Relaxed structures from a DFT study of Si on C's site near the interface of SiO2 on 4H-SiC(11-20)

They can include metastable forms and reference structures, such as a clean host or a free molecule. Learned potentials proposed many of the starting structures, and made any amorphous part.

A periodic cell (C79H4O57Si107, charge +3, net moment 1 μB), relaxed in r2SCAN:
247
Lattice="10.6618 0 0 0 10.0772 0 0.455 0.5969 26.1351" pbc="T T T"
C 7.971 2.117 0.241
Si 2.862 0.124 0.645
C 2.832 2.023 0.568
Si 1.023 2.563 0.696
Si 6.253 2.719 0.706
Si 4.547 5.162 0.722
Si 9.928 5.219 0.74
C 4.564 7.06 0.689
C 10.099 7.071 0.68
C 1.086 9.421 0.731
C 0.945 4.445 0.761
C 6.295 4.56 0.775
Si 6.354 7.59 0.76
Si 1.207 7.562 0.882
C 6.654 9.444 1.112
Si 8.47 9.464 1.761
Si 8.971 2.614 2.058
Si 0.236 0.162 2.222
C 0.101 1.992 2.219
Si 3.69 2.621 2.188
C 3.676 4.502 2.244
C 9.008 4.506 2.24
Si 9.045 7.398 2.227
C 3.698 9.568 2.233
Si 5.481 0.117 2.323
C 5.472 2.002 2.263
Si 1.904 5.089 2.29
Si 7.201 5.081 2.314
C 7.222 6.915 2.288
Si 3.725 7.662 2.279
C 1.988 6.965 2.381
C 2.779 2.003 3.741
C 8.112 2.079 3.735
Si 2.807 0.119 3.774
Si 0.999 2.625 3.797
Si 6.311 2.642 3.812
C 1.009 4.491 3.816
C 6.322 4.499 3.841
Si 4.558 5.145 3.8
Si 9.9 5.093 3.815
C 4.601 7.046 3.805
C 9.92 6.995 3.805
Si 1.028 7.634 3.828
Si 6.375 7.641 3.828
C 0.994 9.541 3.765
C 6.341 9.551 3.872
Si 8.038 0.259 3.955
Si 0.131 0.128 5.339
C 0.117 2.01 5.327
C 5.441 2.002 5.344
Si 3.664 2.636 5.316
Si 9.014 2.663 5.322
C 3.671 4.523 5.332
C 9.007 4.527 5.349
Si 3.685 7.666 5.339
Si 9.012 7.657 5.331
C 3.664 9.558 5.325
C 9.02 9.565 5.313
Si 1.898 5.148 5.354
Si 7.228 5.147 5.361
C 1.907 7.046 5.358
C 7.247 7.04 5.354
Si 5.436 10.194 5.399
C 8.114 2.017 6.848
C 2.78 2.017 6.853
Si 1.007 2.645 6.883
Si 6.333 2.644 6.883
C 1.01 4.53 6.884
C 6.341 4.528 6.887
Si 4.565 5.16 6.876
Si 9.902 5.168 6.883
C 4.574 7.055 6.866
C 9.904 7.064 6.867
Si 1.018 7.68 6.888
Si 6.348 7.675 6.889
C 1.01 9.57 6.867
C 6.342 9.565 6.902
Si 2.782 10.203 6.876
Si 8.111 10.205 6.895
C 5.446 2.022 8.419
C 10.776 2.027 8.42
Si 3.668 2.649 8.399
Si 9.005 2.653 8.405
C 3.679 4.535 8.409
C 9.011 4.539 8.408
Si 1.905 5.169 8.424
Si 7.237 5.168 8.421
C 1.909 7.065 8.415
C 7.243 7.061 8.412
Si 3.684 7.685 8.404
Si 9.016 7.686 8.413
C 3.674 9.574 8.406
C 9.01 9.575 8.407
Si 5.448 10.205 8.434
Si 10.783 10.211 8.418
C 2.773 2.026 9.924
C 8.108 2.031 9.941
Si 4.575 5.174 9.946
Si 9.909 5.177 9.943
C 4.583 7.066 9.925
C 9.916 7.07 9.94
Si 6.358 7.692 9.947
Si 2.78 10.21 9.945
Si 8.114 10.214 9.95
Si 1 2.66 9.971
Si 6.335 2.658 9.955
C 1.019 4.545 9.961
C 6.349 4.542 9.957
Si 1.024 7.697 9.953
C 1.004 9.59 9.954
C 6.34 9.582 9.96
Si 3.652 2.66 11.447
C 5.425 2.036 11.502
C 10.761 2.055 11.537
Si 8.991 2.668 11.477
C 3.687 4.539 11.481
C 9.027 4.552 11.476
Si 1.92 5.188 11.497
Si 7.254 5.18 11.482
C 1.924 7.08 11.479
C 7.277 7.073 11.47
Si 3.696 7.688 11.454
Si 9.049 7.707 11.483
C 3.671 9.578 11.483
C 9.004 9.594 11.478
Si 5.435 10.219 11.488
Si 10.776 10.233 11.501
C 2.727 2.02 12.935
C 4.65 7.022 12.926
C 8.06 2.02 13.017
Si 6.321 2.677 13.015
C 6.366 4.543 13.044
Si 4.591 5.146 13.017
Si 9.948 5.216 12.991
C 9.953 7.097 13.025
Si 1.071 7.73 13.029
Si 6.389 7.709 12.983
C 0.995 9.606 13.037
C 6.309 9.604 13.015
Si 2.758 10.22 13.008
Si 8.088 10.2 13.015
Si 0.998 2.713 13.091
C 1.077 4.607 13.071
Si 3.877 7.658 14.435
Si 3.521 2.611 14.453
Si 8.961 2.722 14.455
C 9.04 4.598 14.494
Si 7.298 5.278 14.518
C 7.263 7.135 14.532
C 2.088 7.21 14.544
C 3.716 9.535 14.518
C 8.986 9.54 14.498
Si 10.694 10.202 14.548
C 5.343 2.01 14.65
C 10.703 2.02 14.616
C 3.719 4.491 14.606
Si 1.982 5.324 14.62
Si 9.025 7.684 14.557
Si 5.493 10.181 14.61
H 8.498 9.918 15.405
H 2.863 2.081 15.663
O 0.962 5.05 15.85
O 4.771 7.247 15.769
O 3.065 9.491 15.808
O 5.486 2.67 15.872
O 6.446 4.95 15.876
Si 10.015 5.304 15.944
O 9.712 6.915 15.875
O 6.213 9.445 15.873
O 0.567 9.453 15.898
O 8.397 2.34 15.955
O 0.287 2.426 16.023
Si 4.967 4.315 16.004
Si 6.314 7.798 16.015
Si 1.79 8.399 15.98
Si 9.614 2.805 16.959
O 9.572 4.423 17.236
O 1.75 7.562 17.337
O 4.348 4.641 17.43
O 6.97 7.504 17.462
O 9.513 2.061 18.344
Si 1.854 7.83 18.927
Si 7.228 8.212 18.916
O 8.704 8.906 18.947
Si 4.615 4.294 18.986
O 5.94 9.182 19.147
O 4.127 2.786 19.205
O 3.443 8.058 19.163
O 0.772 9.007 19.233
O 6.202 4.377 19.291
O 3.691 10.445 19.704
Si 9.29 2.129 19.936
O 3.782 5.278 19.929
O 1.489 6.552 19.851
Si 4.486 9.077 19.857
Si 9.984 9.249 19.912
O 1.724 2.132 20.117
O 7.219 7.179 20.145
Si 3.301 1.82 20.173
O 7.752 2.469 20.32
O 9.8 0.69 20.425
Si 6.916 3.82 20.639
O 10.162 3.266 20.674
Si 2.51 5.735 20.812
Si 0.991 3.048 21.234
O 7.825 4.973 21.303
O 10.001 8.361 21.277
O 1.719 4.474 21.426
O 4.673 8.669 21.413
Si 7.234 6.449 21.576
O 3.641 2.015 21.746
O 5.73 3.572 21.708
O 3.091 6.628 22.041
O 5.739 6.401 22.195
Si 4.478 7.392 22.379
O 8.22 9.863 22.426
O 5.989 1.151 22.462
Si 4.981 2.412 22.51
Si 9.089 8.508 22.585
O 0.979 2.319 22.706
O 8.153 7.207 22.681
Si 7.419 0.966 23.132
O 8.254 2.341 23.402
O 4.482 7.911 23.918
O 4.623 2.844 24.024
O 10.156 3.963 23.993
O 9.958 8.608 23.962
Si 0.898 3.157 24.077
O 2.296 3.971 24.298
O 7.559 4.724 24.289
Si 8.673 3.509 24.475
O 7.121 10.559 24.646
Si 3.69 3.614 25.087
Si 4.02 8.326 25.382
O 0.747 2.438 25.545
O 4.312 5.06 25.535
Si 7.728 5.829 25.491
O 7.489 7.462 25.54
Si 10.329 8.94 25.46
O 1.008 9.908 25.521
O 3.972 9.973 25.523
O 9.322 5.578 25.686
O 2.527 7.713 25.694
H 5.873 2.793 25.75
Si 7.86 0.976 25.958
H 1.927 5.449 26.028
O 9.319 10.13 26.128

A periodic cell (C79H4O57Si107), relaxed in r2SCAN:
247
Lattice="10.6618 0 0 0 10.0772 0 0.455 0.5969 26.1351" pbc="T T T"
Si 8.015 0.321 0.42
C 8.08 2.191 0.415
C 6.379 9.534 0.491
Si 2.852 0.152 0.568
C 2.848 2.078 0.557
C 4.55 7.083 0.641
Si 6.344 7.628 0.627
Si 1.053 2.66 0.741
Si 6.31 2.736 0.727
Si 4.56 5.196 0.7
Si 9.932 5.311 0.731
C 10.066 7.166 0.665
C 1.166 9.5 0.713
C 0.958 4.538 0.75
C 6.317 4.592 0.776
Si 1.182 7.657 0.852
Si 5.458 0.162 2.136
Si 9.028 2.709 2.112
Si 0.381 0.243 2.223
C 5.481 2.049 2.244
C 0.179 2.111 2.25
Si 3.708 2.67 2.173
C 3.684 4.556 2.228
C 7.223 7.05 2.204
Si 9.046 7.515 2.214
Si 3.721 7.719 2.236
C 3.684 9.623 2.181
Si 9.005 9.663 2.189
C 9.029 4.612 2.251
Si 1.913 5.166 2.28
Si 7.218 5.185 2.286
C 1.981 7.036 2.352
C 2.817 2.059 3.74
Si 2.847 0.166 3.772
C 8.119 2.149 3.754
Si 1.04 2.697 3.799
Si 6.339 2.703 3.791
C 1.034 4.564 3.821
C 6.334 4.578 3.812
Si 4.568 5.209 3.778
Si 9.922 5.177 3.818
C 4.601 7.106 3.773
C 9.934 7.059 3.807
Si 1.046 7.715 3.819
Si 6.373 7.731 3.761
C 1.094 9.608 3.81
C 6.295 9.619 3.756
Si 8.014 0.279 3.958
Si 0.14 0.177 5.322
Si 5.44 0.167 5.318
C 0.133 2.069 5.323
C 5.464 2.062 5.326
Si 3.69 2.69 5.301
Si 9.02 2.713 5.315
C 3.689 4.58 5.321
C 9.02 4.585 5.347
Si 1.917 5.211 5.347
Si 7.242 5.212 5.334
C 7.251 7.109 5.308
Si 3.7 7.728 5.318
Si 9.024 7.732 5.321
C 3.69 9.613 5.329
C 1.924 7.103 5.353
C 9.016 9.628 5.376
C 2.796 2.068 6.842
Si 2.793 0.172 6.857
Si 8.135 0.174 6.899
C 8.13 2.069 6.857
Si 1.019 2.691 6.87
Si 6.352 2.691 6.866
C 1.024 4.58 6.879
C 6.357 4.581 6.87
Si 4.582 5.21 6.86
Si 9.913 5.219 6.874
C 4.588 7.104 6.85
C 9.914 7.114 6.865
Si 1.029 7.734 6.877
Si 6.362 7.732 6.851
C 1.017 9.623 6.87
C 6.356 9.621 6.853
C 5.461 2.068 8.405
C 10.79 2.071 8.417
Si 3.682 2.69 8.386
Si 9.016 2.697 8.403
C 3.692 4.579 8.398
C 9.024 4.585 8.405
Si 1.917 5.212 8.413
Si 7.248 5.214 8.405
C 1.92 7.108 8.408
C 7.252 7.108 8.39
Si 3.697 7.729 8.386
Si 9.027 7.734 8.405
C 3.685 9.618 8.394
C 9.017 9.622 8.426
Si 5.461 10.25 8.396
Si 10.791 10.254 8.413
C 2.79 2.063 9.917
C 8.121 2.071 9.942
C 6.362 4.581 9.944
Si 4.586 5.209 9.936
Si 9.918 5.214 9.938
C 4.592 7.103 9.911
C 9.924 7.108 9.937
Si 1.034 7.735 9.945
Si 6.367 7.733 9.926
C 6.346 9.623 9.937
Si 2.793 10.247 9.935
Si 1.016 2.695 9.963
Si 6.345 2.693 9.952
C 1.031 4.582 9.955
C 1.015 9.627 9.951
Si 8.124 10.252 9.95
Si 3.669 2.685 11.45
Si 3.705 7.718 11.442
C 5.446 2.072 11.497
C 10.774 2.086 11.527
Si 9.004 2.697 11.48
C 3.698 4.567 11.472
C 9.036 4.585 11.471
Si 1.931 5.215 11.491
Si 7.258 5.213 11.477
C 1.93 7.109 11.473
C 7.281 7.11 11.455
Si 9.052 7.741 11.477
C 3.679 9.608 11.473
C 9.008 9.627 11.483
Si 5.443 10.257 11.475
Si 10.783 10.263 11.495
C 2.736 2.04 12.93
C 4.651 7.041 12.912
C 8.085 2.053 13.012
C 6.38 4.577 13.033
Si 4.598 5.165 13.016
Si 9.951 5.237 12.987
C 9.954 7.119 13.021
Si 1.074 7.749 13.026
Si 6.385 7.745 12.967
C 0.999 9.625 13.03
C 6.306 9.636 13.007
Si 2.765 10.238 13.008
Si 8.085 10.233 13.013
Si 1.019 2.73 13.079
Si 6.332 2.694 13.055
C 1.081 4.627 13.064
Si 3.857 7.685 14.411
Si 3.567 2.6 14.455
Si 8.974 2.737 14.459
C 9.037 4.617 14.496
Si 7.287 5.306 14.511
C 2.075 7.211 14.543
C 7.263 7.166 14.513
Si 9.021 7.708 14.548
C 3.721 9.527 14.498
C 8.988 9.563 14.494
Si 10.698 10.222 14.535
C 5.355 2.046 14.584
C 10.719 2.041 14.605
C 3.724 4.504 14.599
Si 1.992 5.331 14.614
Si 5.448 10.227 14.6
H 8.499 9.938 15.401
H 2.866 2.088 15.648
O 4.757 7.263 15.746
O 0.961 5.059 15.842
O 3.061 9.479 15.825
O 5.464 2.703 15.898
O 6.434 5.012 15.874
Si 10.015 5.317 15.935
O 9.7 6.928 15.873
O 0.563 9.468 15.887
O 6.198 9.469 15.854
O 8.444 2.346 15.979
O 0.334 2.434 16.015
Si 4.983 4.296 15.999
Si 6.293 7.82 15.983
Si 1.785 8.406 15.973
Si 9.677 2.807 16.961
O 9.6 4.428 17.239
O 1.664 7.586 17.348
O 4.337 4.64 17.426
O 6.938 7.481 17.435
O 9.666 2.058 18.356
Si 1.746 7.786 18.945
Si 7.17 8.133 18.913
Si 4.546 4.268 18.976
O 8.62 8.874 18.951
O 5.865 9.074 19.142
O 4.005 2.786 19.234
O 3.33 8.017 19.201
O 6.119 4.313 19.326
O 0.652 8.926 19.33
O 3.686 10.414 19.631
O 1.405 6.474 19.839
Si 4.413 9.017 19.849
Si 9.3 2.094 19.926
O 3.737 5.281 19.912
Si 9.851 9.198 19.977
O 7.201 7.092 20.141
Si 3.283 1.748 20.21
O 1.693 2.012 20.209
O 7.746 2.428 20.161
O 9.689 0.642 20.471
Si 6.871 3.697 20.623
O 10.146 3.19 20.752
Si 2.457 5.691 20.802
Si 0.98 2.97 21.302
O 7.756 4.86 21.291
O 9.756 8.356 21.344
O 1.717 4.401 21.411
O 4.606 8.629 21.404
Si 7.187 6.34 21.573
O 5.783 3.289 21.723
O 3.685 1.832 21.77
O 3.024 6.598 22.024
O 5.667 6.332 22.142
Si 4.424 7.345 22.37
Si 4.986 2.229 22.62
O 8.122 6.993 22.717
O 1.02 2.275 22.777
Si 9.003 8.346 22.767
O 5.888 0.927 22.859
O 7.988 9.585 22.989
Si 7.168 0.643 23.803
O 8.008 2.045 23.886
O 4.443 7.865 23.894
O 10.141 8.279 23.925
O 4.546 2.893 24.015
O 10.029 3.758 23.981
Si 0.852 3.127 24.141
O 2.226 4.01 24.315
O 7.562 4.606 24.353
Si 8.607 3.346 24.661
Si 3.646 3.667 25.093
O 6.4 10.388 25.233
O 9.094 10.127 25.305
O 7.459 7.418 25.44
Si 3.98 8.347 25.35
Si 10.273 8.992 25.369
O 3.911 9.987 25.426
O 4.31 5.101 25.509
Si 7.754 5.794 25.469
O 0.749 2.483 25.63
O 0.91 9.998 25.561
H 5.985 2.845 25.723
O 9.359 5.601 25.655
O 2.483 7.751 25.66
H 1.935 5.558 26.025

A periodic cell (C79H4O57Si107, charge -2), relaxed in r2SCAN:
247
Lattice="10.6618 0 0 0 10.0772 0 0.455 0.5969 26.1351" pbc="T T T"
C 7.999 2.116 0.219
Si 2.879 0.083 0.628
C 2.867 2.007 0.574
Si 1.062 2.573 0.748
Si 6.289 2.69 0.711
Si 4.554 5.134 0.746
C 4.511 6.997 0.704
C 10.078 7.097 0.69
Si 6.284 7.626 0.726
C 1.17 9.443 0.75
C 0.951 4.459 0.761
C 6.304 4.542 0.811
Si 9.92 5.251 0.778
Si 1.18 7.601 0.87
C 6.289 9.389 0.898
Si 8.815 9.742 1.925
Si 8.994 2.547 2.038
Si 0.267 0.122 2.248
C 0.173 2.014 2.244
Si 3.723 2.589 2.198
Si 9.015 7.579 2.206
Si 5.47 0.058 2.26
C 5.493 1.976 2.273
C 3.672 4.476 2.262
C 9.021 4.491 2.259
Si 1.903 5.095 2.292
Si 7.234 5.114 2.314
C 7.228 6.956 2.259
Si 3.699 7.659 2.28
C 3.661 9.553 2.264
C 1.964 6.964 2.379
Si 2.808 0.095 3.801
C 2.801 1.99 3.766
C 8.114 2.064 3.764
Si 1.018 2.622 3.786
Si 6.343 2.624 3.803
C 1.015 4.497 3.834
C 6.328 4.501 3.841
Si 4.567 5.141 3.794
Si 9.896 5.114 3.801
C 4.593 7.037 3.81
C 9.905 7.013 3.8
Si 1.016 7.654 3.829
Si 6.372 7.676 3.787
C 1.061 9.538 3.84
Si 8.038 0.17 3.894
C 6.285 9.555 3.891
C 0.121 2.003 5.336
Si 3.679 2.626 5.31
Si 9.006 2.647 5.299
C 3.676 4.517 5.343
Si 1.903 5.149 5.347
Si 7.234 5.151 5.343
C 7.242 7.043 5.348
Si 3.687 7.672 5.331
Si 9.012 7.673 5.318
Si 0.117 10.185 5.326
C 5.45 2.001 5.359
C 9.012 4.525 5.358
C 1.909 7.04 5.372
C 3.674 9.555 5.372
C 9.004 9.561 5.382
Si 5.435 10.182 5.378
C 2.782 2.011 6.866
C 8.119 2.013 6.868
Si 1.005 2.633 6.868
Si 6.341 2.634 6.873
C 1.013 4.522 6.894
C 6.346 4.524 6.894
Si 4.572 5.154 6.866
Si 9.902 5.163 6.87
C 4.577 7.048 6.876
C 9.905 7.056 6.88
Si 1.016 7.679 6.88
Si 6.353 7.678 6.867
C 1.003 9.567 6.894
C 6.345 9.564 6.917
Si 2.778 10.192 6.873
Si 8.121 10.193 6.89
C 5.448 2.018 8.43
C 10.778 2.02 8.432
Si 3.671 2.639 8.393
Si 9.003 2.644 8.399
C 3.682 4.528 8.416
C 9.014 4.533 8.417
Si 1.907 5.161 8.414
Si 7.239 5.163 8.41
C 1.911 7.057 8.426
C 7.244 7.056 8.416
Si 3.687 7.68 8.395
Si 9.018 7.684 8.405
C 3.673 9.568 8.423
C 9.006 9.571 8.439
Si 5.451 10.199 8.422
Si 10.779 10.202 8.418
C 2.777 2.017 9.935
Si 4.577 5.163 9.94
Si 9.909 5.168 9.936
C 4.585 7.057 9.931
Si 1.026 7.689 9.948
Si 6.36 7.688 9.936
Si 2.781 10.201 9.944
C 8.11 2.026 9.954
Si 1.004 2.649 9.965
Si 6.334 2.648 9.958
C 1.022 4.536 9.968
C 6.353 4.536 9.962
C 9.917 7.063 9.95
C 1.005 9.581 9.969
C 6.337 9.577 9.969
Si 8.114 10.206 9.953
Si 3.699 7.679 11.449
C 5.434 2.033 11.514
C 10.763 2.046 11.54
Si 3.658 2.645 11.456
Si 8.993 2.657 11.479
C 3.689 4.527 11.485
C 9.028 4.545 11.48
Si 1.923 5.174 11.493
Si 7.251 5.173 11.481
C 1.924 7.069 11.486
C 7.276 7.069 11.472
Si 9.046 7.701 11.479
C 3.67 9.569 11.491
C 9 9.587 11.495
Si 5.435 10.217 11.486
Si 10.774 10.223 11.5
C 2.725 2.005 12.945
C 4.646 7.006 12.926
C 8.072 2.019 13.018
C 6.372 4.543 13.044
Si 4.591 5.13 13.019
Si 9.944 5.203 12.986
C 9.95 7.085 13.029
Si 1.069 7.715 13.029
Si 6.38 7.711 12.974
C 0.992 9.591 13.043
C 6.3 9.602 13.022
Si 2.757 10.203 13.013
Si 8.078 10.198 13.017
Si 1.008 2.695 13.085
Si 6.32 2.661 13.06
C 1.074 4.592 13.073
Si 3.857 7.656 14.418
Si 3.556 2.573 14.463
Si 8.962 2.709 14.454
C 9.032 4.589 14.497
Si 7.282 5.279 14.514
C 7.259 7.139 14.525
Si 9.018 7.679 14.548
C 3.717 9.499 14.501
C 8.982 9.533 14.502
Si 10.691 10.19 14.541
C 5.343 2.021 14.593
C 10.704 2.01 14.614
C 3.716 4.476 14.604
Si 1.986 5.302 14.617
C 2.074 7.181 14.55
Si 5.44 10.204 14.6
H 8.494 9.904 15.41
H 2.859 2.07 15.662
O 0.955 5.031 15.848
O 4.761 7.249 15.759
O 3.055 9.46 15.827
O 5.454 2.68 15.908
O 6.434 4.986 15.88
Si 10.01 5.294 15.931
O 9.699 6.904 15.876
O 0.557 9.437 15.895
O 6.192 9.46 15.859
O 8.416 2.329 15.97
O 0.305 2.41 16.026
Si 4.978 4.278 16
Si 6.295 7.814 15.991
Si 1.786 8.381 15.973
Si 9.64 2.796 16.958
O 9.579 4.417 17.235
O 1.698 7.563 17.349
O 4.337 4.66 17.416
O 6.954 7.522 17.445
O 9.591 2.064 18.353
Si 1.788 7.855 18.934
Si 7.2 8.221 18.905
O 8.656 8.957 18.921
Si 4.589 4.34 18.975
O 5.893 9.161 19.134
O 4.082 2.848 19.24
O 3.373 8.097 19.175
O 0.703 9.031 19.231
O 6.172 4.435 19.28
O 3.701 10.484 19.623
Si 9.292 2.165 19.939
O 3.748 5.355 19.877
O 1.437 6.575 19.862
Si 4.443 9.096 19.857
Si 9.914 9.271 19.933
O 7.232 7.194 20.127
Si 3.323 1.825 20.209
O 1.738 2.103 20.193
O 7.751 2.553 20.209
O 9.725 0.709 20.45
Si 6.894 3.86 20.625
O 10.187 3.278 20.676
Si 2.491 5.765 20.805
Si 0.997 3.048 21.288
O 7.81 5.006 21.278
O 9.924 8.363 21.258
O 1.742 4.476 21.394
O 4.612 8.71 21.413
Si 7.235 6.485 21.584
O 5.699 3.582 21.664
O 3.738 1.911 21.758
O 3.071 6.659 22.018
O 5.713 6.442 22.127
O 6.174 1.194 22.379
Si 4.457 7.422 22.396
Si 5.077 2.366 22.526
O 0.994 2.346 22.747
O 8.143 7.224 22.679
Si 9.169 8.476 22.694
O 8.32 9.851 22.68
Si 7.521 1.046 23.28
O 8.428 2.409 23.302
O 4.465 7.888 23.923
O 10.259 8.297 23.875
O 4.66 2.831 23.997
O 10.209 4.016 24.043
Si 0.927 3.187 24.143
O 2.363 3.946 24.285
O 7.59 4.728 24.28
Si 8.71 3.501 24.525
O 6.962 0.986 24.751
Si 3.748 3.577 25.12
O 8.998 9.88 25.306
Si 4.003 8.309 25.414
Si 10.273 8.919 25.398
O 4.34 5.043 25.531
Si 7.709 5.809 25.522
O 7.391 7.414 25.504
O 3.984 9.949 25.476
O 0.791 2.455 25.579
O 0.886 9.956 25.602
O 9.307 5.594 25.723
O 2.49 7.719 25.666
H 5.828 2.9 25.783
H 1.934 5.484 26.04
Si 7.958 0.824 26.098

A periodic cell (C79H4O57Si107, charge -1, net moment 1 μB), relaxed in r2SCAN:
247
Lattice="10.6618 0 0 0 10.0772 0 0.455 0.5969 26.1351" pbc="T T T"
C 7.998 2.107 0.212
Si 2.879 0.1 0.629
C 2.866 2.019 0.569
Si 1.057 2.577 0.736
Si 6.292 2.7 0.712
Si 4.574 5.151 0.736
C 4.574 7.037 0.698
C 10.086 7.106 0.682
C 1.165 9.448 0.732
C 0.96 4.463 0.759
C 6.321 4.548 0.802
Si 9.935 5.251 0.772
Si 6.371 7.603 0.766
Si 1.196 7.605 0.866
C 6.614 9.404 1.066
Si 8.672 9.672 1.944
Si 8.997 2.555 2.053
Si 0.201 0.123 2.192
C 0.157 2.008 2.228
Si 3.723 2.602 2.192
Si 9.033 7.533 2.224
C 3.709 9.564 2.237
Si 5.516 0.083 2.311
C 5.501 1.986 2.271
C 3.688 4.491 2.251
C 9.025 4.49 2.255
Si 1.914 5.099 2.288
Si 7.236 5.095 2.326
C 7.242 6.929 2.294
Si 3.723 7.664 2.277
C 1.984 6.972 2.372
Si 2.807 0.102 3.779
C 2.802 1.996 3.752
C 8.115 2.061 3.764
Si 1.015 2.617 3.78
Si 6.343 2.626 3.817
C 1.022 4.493 3.824
C 6.331 4.497 3.847
Si 4.57 5.142 3.799
Si 9.905 5.105 3.807
C 4.599 7.039 3.812
C 9.921 7.005 3.805
Si 1.028 7.655 3.824
Si 6.375 7.664 3.817
C 1.04 9.543 3.79
Si 8.024 0.173 3.939
C 6.279 9.55 3.921
C 0.124 2.002 5.328
Si 3.675 2.627 5.311
Si 9.01 2.646 5.307
C 3.677 4.518 5.339
Si 1.903 5.147 5.347
Si 3.685 7.671 5.336
Si 9.019 7.667 5.328
Si 0.123 10.185 5.317
C 5.446 2 5.359
C 9.016 4.523 5.357
Si 7.238 5.146 5.354
C 1.91 7.041 5.366
C 7.249 7.039 5.359
C 3.656 9.556 5.359
C 9.011 9.557 5.384
Si 5.418 10.183 5.399
C 2.781 2.011 6.861
C 8.119 2.011 6.865
Si 1.006 2.633 6.869
Si 6.34 2.634 6.88
C 1.014 4.522 6.889
C 6.346 4.523 6.895
Si 4.571 5.154 6.871
Si 9.904 5.161 6.877
C 4.577 7.048 6.874
C 9.906 7.054 6.882
Si 1.017 7.678 6.883
Si 6.353 7.676 6.881
C 1 9.566 6.883
C 6.341 9.562 6.919
Si 2.771 10.193 6.874
Si 8.12 10.192 6.9
C 5.447 2.017 8.43
C 10.777 2.019 8.427
Si 3.669 2.639 8.396
Si 9.003 2.644 8.403
C 3.681 4.528 8.414
C 9.014 4.532 8.416
Si 1.906 5.16 8.417
Si 7.239 5.162 8.418
C 1.91 7.057 8.422
C 7.244 7.054 8.419
Si 3.685 7.68 8.399
Si 9.017 7.683 8.412
C 3.67 9.568 8.418
C 9.004 9.57 8.438
Si 5.448 10.199 8.431
Si 10.777 10.201 8.417
C 2.776 2.018 9.932
Si 4.575 5.163 9.944
Si 9.908 5.168 9.941
C 4.583 7.057 9.929
Si 6.358 7.687 9.943
Si 2.779 10.201 9.946
C 8.109 2.025 9.952
Si 1.003 2.648 9.967
Si 6.333 2.648 9.963
C 1.02 4.536 9.965
C 6.351 4.535 9.962
C 9.915 7.062 9.95
Si 1.024 7.689 9.951
C 1.002 9.581 9.964
C 6.335 9.576 9.97
Si 8.112 10.206 9.957
C 5.432 2.033 11.514
C 10.762 2.046 11.538
Si 3.656 2.645 11.458
Si 8.992 2.657 11.482
C 3.687 4.527 11.483
C 9.026 4.545 11.48
Si 1.92 5.174 11.495
Si 7.249 5.173 11.486
C 1.921 7.069 11.484
C 7.273 7.069 11.473
Si 3.696 7.679 11.451
Si 9.043 7.701 11.483
C 3.667 9.569 11.488
C 8.998 9.587 11.494
Si 5.432 10.218 11.49
Si 10.772 10.223 11.501
C 2.723 2.006 12.943
C 4.644 7.007 12.924
C 8.071 2.019 13.016
C 6.37 4.543 13.044
Si 4.588 5.131 13.02
Si 9.942 5.203 12.989
C 9.947 7.085 13.029
Si 1.066 7.715 13.03
Si 6.377 7.712 12.978
C 0.989 9.591 13.041
C 6.297 9.603 13.022
Si 2.755 10.204 13.014
Si 8.075 10.199 13.019
Si 1.006 2.695 13.086
Si 6.318 2.662 13.064
C 1.071 4.592 13.072
Si 3.853 7.657 14.418
Si 3.553 2.573 14.464
Si 8.96 2.709 14.455
C 9.029 4.589 14.498
Si 7.279 5.279 14.517
C 7.256 7.139 14.526
C 2.07 7.181 14.549
C 3.714 9.499 14.5
C 8.979 9.533 14.502
Si 10.688 10.19 14.542
C 5.341 2.022 14.595
C 10.702 2.01 14.614
C 3.712 4.476 14.602
Si 1.983 5.302 14.617
Si 9.015 7.679 14.551
Si 5.437 10.205 14.603
H 8.491 9.906 15.409
H 2.852 2.069 15.66
O 0.952 5.03 15.848
O 4.756 7.248 15.757
O 3.051 9.46 15.825
O 5.447 2.683 15.91
O 6.43 4.987 15.881
Si 10.007 5.294 15.933
O 9.697 6.904 15.878
O 0.554 9.437 15.895
O 6.188 9.459 15.861
O 8.413 2.328 15.97
O 0.303 2.409 16.027
Si 4.973 4.281 15.998
Si 6.289 7.812 15.99
Si 1.782 8.381 15.972
Si 9.637 2.795 16.957
O 9.577 4.415 17.237
O 4.326 4.669 17.412
O 6.942 7.519 17.448
O 1.695 7.565 17.35
O 9.584 2.062 18.354
Si 1.787 7.858 18.933
Si 7.191 8.226 18.899
O 8.65 8.955 18.915
Si 4.58 4.339 18.965
O 5.888 9.174 19.135
O 4.095 2.836 19.223
O 3.373 8.093 19.177
O 0.702 9.035 19.235
O 6.163 4.441 19.276
O 3.681 10.48 19.648
Si 9.28 2.159 19.936
O 3.734 5.333 19.889
O 1.433 6.582 19.868
Si 4.439 9.098 19.855
Si 9.908 9.271 19.922
O 7.22 7.204 20.131
Si 3.308 1.837 20.191
O 1.725 2.133 20.162
O 7.738 2.543 20.215
O 9.709 0.704 20.455
Si 6.888 3.86 20.612
O 10.165 3.271 20.691
Si 2.481 5.767 20.809
Si 0.987 3.055 21.275
O 7.808 5.002 21.27
O 9.909 8.362 21.252
O 1.714 4.49 21.41
O 4.62 8.706 21.412
Si 7.226 6.477 21.574
O 3.698 1.958 21.749
O 5.703 3.59 21.668
O 3.069 6.658 22.026
O 5.71 6.431 22.135
O 6.113 1.185 22.365
Si 4.458 7.42 22.389
Si 5.043 2.388 22.509
O 1.002 2.336 22.732
O 8.134 7.204 22.684
Si 9.148 8.461 22.676
O 8.28 9.828 22.689
Si 7.451 1.01 23.253
O 8.349 2.371 23.353
O 4.484 7.904 23.919
O 10.225 8.305 23.874
O 4.657 2.841 23.998
O 10.193 3.983 24.01
Si 0.927 3.176 24.122
O 2.352 3.958 24.285
O 7.595 4.73 24.285
Si 8.704 3.498 24.512
O 6.877 0.859 24.733
Si 3.74 3.595 25.109
O 9.089 9.989 25.34
Si 4.037 8.325 25.407
Si 10.299 8.934 25.379
O 4.348 5.056 25.53
Si 7.742 5.812 25.518
O 7.469 7.434 25.53
O 4.037 9.967 25.504
O 0.788 2.455 25.568
O 0.95 9.927 25.551
O 9.336 5.574 25.71
O 2.535 7.726 25.681
H 5.845 2.879 25.78
Si 7.941 0.884 25.983
H 1.941 5.484 26.034
